Relaxed structures from a DFT study of CCH2CH2CCCHCHC adsorbed on Ru(0001)

They can include metastable forms and reference structures, such as a clean host or a free molecule. Learned potentials proposed many of the starting structures, and made any amorphous part.

A slab (C8H6Ru64), relaxed in rev-vdW-DF2 with the first 32 atoms held:
78
Lattice="10.8425 0 0 -5.4212 9.3898 0 0 0 22.5" pbc="T T F"
Ru 0 1.565 6
Ru 2.711 1.565 6
Ru 5.421 1.565 6
Ru 8.132 1.565 6
Ru -1.355 3.912 6
Ru 1.355 3.912 6
Ru 4.066 3.912 6
Ru 6.777 3.912 6
Ru -2.711 6.26 6
Ru 0 6.26 6
Ru 2.711 6.26 6
Ru 5.421 6.26 6
Ru -4.066 8.607 6
Ru -1.355 8.607 6
Ru 1.355 8.607 6
Ru 4.066 8.607 6
Ru 1.355 0.783 8.138
Ru 4.066 0.783 8.138
Ru 6.777 0.783 8.138
Ru 9.487 0.783 8.138
Ru 0 3.13 8.138
Ru 2.711 3.13 8.138
Ru 5.421 3.13 8.138
Ru 8.132 3.13 8.138
Ru -1.355 5.477 8.138
Ru 1.355 5.477 8.138
Ru 4.066 5.477 8.138
Ru 6.777 5.477 8.138
Ru -2.711 7.825 8.138
Ru 0 7.825 8.138
Ru 2.711 7.825 8.138
Ru 5.421 7.825 8.138
Ru 1.366 3.885 10.229
Ru 2.73 6.256 10.241
Ru 4.097 8.612 10.223
Ru 0.003 1.565 10.28
Ru 2.718 1.572 10.291
Ru 5.414 1.565 10.275
Ru 8.14 1.558 10.274
Ru -1.342 3.907 10.279
Ru 4.058 3.9 10.275
Ru 6.782 3.909 10.27
Ru -2.717 6.265 10.275
Ru 0.002 6.263 10.26
Ru 5.43 6.266 10.271
Ru -4.066 8.592 10.291
Ru -1.343 8.598 10.283
Ru 1.357 8.611 10.259
Ru 1.383 0.764 12.335
Ru 4.058 0.789 12.338
Ru 6.739 0.83 12.329
Ru 5.4 3.134 12.337
Ru 8.152 3.111 12.334
Ru 4.11 5.446 12.318
Ru -1.408 5.481 12.329
Ru 6.758 5.486 12.336
Ru -2.731 7.827 12.342
Ru 9.487 0.852 12.393
Ru -0.071 3.096 12.403
Ru 2.754 3.106 12.433
Ru 1.354 5.52 12.361
Ru 2.673 7.801 12.359
Ru 5.473 7.79 12.426
Ru 0.038 7.792 12.452
C 1.311 3.929 13.624
C 4.065 8.633 13.629
C 0.815 6.501 14.099
C 1.762 7.516 14.184
H -0.764 5.327 15.011
C 3.677 8.651 15.017
C 1.142 4.279 15.089
C 0.298 5.582 15.184
C 2.443 8.114 15.304
H 2.14 4.463 15.527
H 0.675 3.456 15.658
H 4.337 9.066 15.786
H 0.374 6.034 16.189
H 2.045 8.061 16.323

A slab (C8H6Ru64), relaxed in rev-vdW-DF2 with the first 32 atoms held:
78
Lattice="10.8425 0 0 -5.4212 9.3898 0 0 0 22.5" pbc="T T F"
Ru 0 1.565 6
Ru 2.711 1.565 6
Ru 5.421 1.565 6
Ru 8.132 1.565 6
Ru -1.355 3.912 6
Ru 1.355 3.912 6
Ru 4.066 3.912 6
Ru 6.777 3.912 6
Ru -2.711 6.26 6
Ru 0 6.26 6
Ru 2.711 6.26 6
Ru 5.421 6.26 6
Ru -4.066 8.607 6
Ru -1.355 8.607 6
Ru 1.355 8.607 6
Ru 4.066 8.607 6
Ru 1.355 0.783 8.138
Ru 4.066 0.783 8.138
Ru 6.777 0.783 8.138
Ru 9.487 0.783 8.138
Ru 0 3.13 8.138
Ru 2.711 3.13 8.138
Ru 5.421 3.13 8.138
Ru 8.132 3.13 8.138
Ru -1.355 5.477 8.138
Ru 1.355 5.477 8.138
Ru 4.066 5.477 8.138
Ru 6.777 5.477 8.138
Ru -2.711 7.825 8.138
Ru 0 7.825 8.138
Ru 2.711 7.825 8.138
Ru 5.421 7.825 8.138
Ru 0.005 1.566 10.24
Ru 2.745 1.565 10.238
Ru 5.421 6.232 10.236
Ru -4.035 8.58 10.236
Ru 4.05 8.616 10.247
Ru 5.424 1.553 10.284
Ru 8.142 1.567 10.279
Ru -1.346 3.901 10.278
Ru 1.347 3.913 10.284
Ru 4.077 3.924 10.292
Ru 6.782 3.925 10.283
Ru -2.709 6.248 10.291
Ru 0.006 6.256 10.274
Ru 2.731 6.251 10.287
Ru -1.343 8.614 10.269
Ru 1.352 8.615 10.265
Ru 6.786 0.788 12.337
Ru 5.461 3.117 12.335
Ru 8.101 3.162 12.336
Ru -1.351 5.466 12.337
Ru 1.371 5.504 12.337
Ru -2.64 7.784 12.323
Ru -0.001 7.841 12.331
Ru 2.651 7.834 12.326
Ru 5.417 7.933 12.313
Ru 1.393 0.707 12.361
Ru 9.431 0.748 12.432
Ru 4.119 0.779 12.435
Ru 0.005 3.137 12.435
Ru 2.705 3.21 12.379
Ru 4.044 5.491 12.433
Ru 6.816 5.488 12.435
C 2.743 1.579 13.642
C 5.437 6.432 13.627
C 0.065 1.308 13.851
C 5.482 9.26 13.949
C 2.096 2.49 14.531
C 0.633 2.444 14.553
C 5.327 6.933 15.058
C 5.726 8.434 15.206
H 0.072 3.004 15.307
H 2.633 3.067 15.292
H 4.273 6.811 15.367
H -4.03 8.502 15.405
H 5.932 6.315 15.745
H 5.213 8.878 16.077

A slab (C8H6Ru64), relaxed in rev-vdW-DF2 with the first 32 atoms held:
78
Lattice="10.8425 0 0 -5.4212 9.3898 0 0 0 22.5" pbc="T T F"
Ru 0 1.565 6
Ru 2.711 1.565 6
Ru 5.421 1.565 6
Ru 8.132 1.565 6
Ru -1.355 3.912 6
Ru 1.355 3.912 6
Ru 4.066 3.912 6
Ru 6.777 3.912 6
Ru -2.711 6.26 6
Ru 0 6.26 6
Ru 2.711 6.26 6
Ru 5.421 6.26 6
Ru -4.066 8.607 6
Ru -1.355 8.607 6
Ru 1.355 8.607 6
Ru 4.066 8.607 6
Ru 1.355 0.783 8.138
Ru 4.066 0.783 8.138
Ru 6.777 0.783 8.138
Ru 9.487 0.783 8.138
Ru 0 3.13 8.138
Ru 2.711 3.13 8.138
Ru 5.421 3.13 8.138
Ru 8.132 3.13 8.138
Ru -1.355 5.477 8.138
Ru 1.355 5.477 8.138
Ru 4.066 5.477 8.138
Ru 6.777 5.477 8.138
Ru -2.711 7.825 8.138
Ru 0 7.825 8.138
Ru 2.711 7.825 8.138
Ru 5.421 7.825 8.138
Ru 6.783 3.896 10.233
Ru 1.341 8.603 10.238
Ru 0.012 1.561 10.272
Ru 2.702 1.566 10.277
Ru 5.439 1.557 10.265
Ru 8.124 1.564 10.281
Ru -1.362 3.906 10.275
Ru 1.363 3.901 10.266
Ru 4.072 3.899 10.264
Ru 2.705 6.246 10.255
Ru -2.69 6.271 10.253
Ru 0.021 6.266 10.279
Ru 5.42 6.269 10.26
Ru -4.059 8.607 10.266
Ru -1.34 8.599 10.282
Ru 4.076 8.6 10.274
Ru 1.357 0.775 12.333
Ru 4.036 0.798 12.333
Ru 9.509 0.849 12.332
Ru -0.028 3.138 12.33
Ru 2.726 3.129 12.332
Ru 1.343 5.415 12.329
Ru -1.3 5.508 12.329
Ru 6.802 5.521 12.311
Ru -2.685 7.828 12.332
Ru 6.774 0.81 12.394
Ru 5.348 3.056 12.392
Ru 8.168 3.105 12.442
Ru 4.092 5.447 12.406
Ru -0.06 7.794 12.432
Ru 2.746 7.786 12.389
Ru 5.403 7.873 12.465
C 6.715 3.884 13.607
C 1.361 8.617 13.624
C 4.642 6.776 14.084
C 3.806 7.863 14.124
C 6.407 5.033 14.396
C 4.975 5.48 14.517
H 8.962 0.367 15.127
H 7.132 5.436 15.116
C 1.69 8.613 15.1
H 4.313 4.964 15.226
C 3.235 8.702 15.243
H 1.337 7.662 15.538
H 6.608 0.045 15.636
H 3.577 8.355 16.232

A slab (C8H6Ru64), relaxed in rev-vdW-DF2 with the first 32 atoms held:
78
Lattice="10.8425 0 0 -5.4212 9.3898 0 0 0 22.5" pbc="T T F"
Ru 0 1.565 6
Ru 2.711 1.565 6
Ru 5.421 1.565 6
Ru 8.132 1.565 6
Ru -1.355 3.912 6
Ru 1.355 3.912 6
Ru 4.066 3.912 6
Ru 6.777 3.912 6
Ru -2.711 6.26 6
Ru 0 6.26 6
Ru 2.711 6.26 6
Ru 5.421 6.26 6
Ru -4.066 8.607 6
Ru -1.355 8.607 6
Ru 1.355 8.607 6
Ru 4.066 8.607 6
Ru 1.355 0.783 8.138
Ru 4.066 0.783 8.138
Ru 6.777 0.783 8.138
Ru 9.487 0.783 8.138
Ru 0 3.13 8.138
Ru 2.711 3.13 8.138
Ru 5.421 3.13 8.138
Ru 8.132 3.13 8.138
Ru -1.355 5.477 8.138
Ru 1.355 5.477 8.138
Ru 4.066 5.477 8.138
Ru 6.777 5.477 8.138
Ru -2.711 7.825 8.138
Ru 0 7.825 8.138
Ru 2.711 7.825 8.138
Ru 5.421 7.825 8.138
Ru -1.362 3.913 10.239
Ru 0.023 1.558 10.273
Ru 2.721 1.557 10.263
Ru 5.428 1.567 10.282
Ru 8.151 1.571 10.269
Ru 1.351 3.899 10.261
Ru 4.08 3.903 10.273
Ru 6.787 3.908 10.277
Ru -2.704 6.257 10.271
Ru 0.004 6.254 10.26
Ru 2.717 6.252 10.261
Ru 5.434 6.255 10.272
Ru -4.049 8.617 10.26
Ru -1.361 8.608 10.26
Ru 1.361 8.603 10.265
Ru 4.059 8.607 10.267
Ru 6.774 0.775 12.326
Ru 5.463 3.143 12.331
Ru 8.132 3.141 12.322
Ru 6.791 5.433 12.322
Ru -1.341 5.487 12.325
Ru 1.366 5.467 12.32
Ru 4.063 5.459 12.32
Ru -0.015 7.842 12.333
Ru 2.671 7.795 12.319
Ru 9.425 0.739 12.42
Ru 4.16 0.765 12.418
Ru 0.004 3.169 12.398
Ru 2.749 3.225 12.372
Ru -2.64 7.741 12.416
Ru 5.365 7.766 12.362
Ru 1.346 0.822 12.587
C -3.998 8.44 13.64
C 2.921 1.687 13.658
C -0.262 1.049 14.071
C 0.42 2.243 14.167
C 5.773 8.143 14.55
C 4.85 9.217 14.737
C 2.677 1.855 15.136
H 5.738 7.244 15.171
C 1.341 2.628 15.311
H 1.533 3.71 15.279
H 4.012 9.145 15.436
H 2.594 0.853 15.596
H 3.515 2.381 15.624
H 0.873 2.385 16.28

A slab (C8H6Ru64), relaxed in rev-vdW-DF2 with the first 32 atoms held:
78
Lattice="10.8425 0 0 -5.4212 9.3898 0 0 0 22.5" pbc="T T F"
Ru 0 1.565 6
Ru 2.711 1.565 6
Ru 5.421 1.565 6
Ru 8.132 1.565 6
Ru -1.355 3.912 6
Ru 1.355 3.912 6
Ru 4.066 3.912 6
Ru 6.777 3.912 6
Ru -2.711 6.26 6
Ru 0 6.26 6
Ru 2.711 6.26 6
Ru 5.421 6.26 6
Ru -4.066 8.607 6
Ru -1.355 8.607 6
Ru 1.355 8.607 6
Ru 4.066 8.607 6
Ru 1.355 0.783 8.138
Ru 4.066 0.783 8.138
Ru 6.777 0.783 8.138
Ru 9.487 0.783 8.138
Ru 0 3.13 8.138
Ru 2.711 3.13 8.138
Ru 5.421 3.13 8.138
Ru 8.132 3.13 8.138
Ru -1.355 5.477 8.138
Ru 1.355 5.477 8.138
Ru 4.066 5.477 8.138
Ru 6.777 5.477 8.138
Ru -2.711 7.825 8.138
Ru 0 7.825 8.138
Ru 2.711 7.825 8.138
Ru 5.421 7.825 8.138
Ru 2.732 1.567 10.232
Ru 0.022 1.543 10.265
Ru 8.124 1.548 10.269
Ru 5.418 1.567 10.276
Ru -1.357 3.902 10.256
Ru 1.361 3.906 10.257
Ru 4.07 3.904 10.27
Ru 6.775 3.917 10.278
Ru -2.701 6.267 10.255
Ru 0.006 6.263 10.254
Ru 2.725 6.255 10.262
Ru 5.409 6.28 10.31
Ru -4.051 8.6 10.281
Ru -1.358 8.608 10.262
Ru 1.374 8.606 10.278
Ru 4.071 8.599 10.256
Ru 4.058 0.772 12.33
Ru 6.736 0.792 12.327
Ru -0.018 3.129 12.319
Ru 2.69 3.122 12.317
Ru 5.41 3.117 12.326
Ru 8.13 3.079 12.314
Ru 4.029 5.413 12.338
Ru 1.36 5.488 12.332
Ru 0.018 7.843 12.319
Ru 1.383 0.826 12.413
Ru 9.45 0.876 12.357
Ru -1.236 5.381 12.373
Ru 6.712 5.418 12.395
Ru 2.603 7.772 12.409
Ru -2.7 7.833 12.51
Ru 5.401 7.844 12.552
C -2.53 6.109 13.595
C 3.846 8.686 13.623
C -3.998 8.075 14.116
C -4.568 9.354 14.156
C 7.318 5.774 14.564
C 6.455 6.876 14.794
C 4 8.999 15.092
H -0.292 1.478 15.184
H 7.32 4.868 15.171
C -0.092 0.4 15.26
H 8.559 0.194 15.457
H 5.642 6.835 15.525
H 4.015 8.062 15.674
H 0.363 0.201 16.246
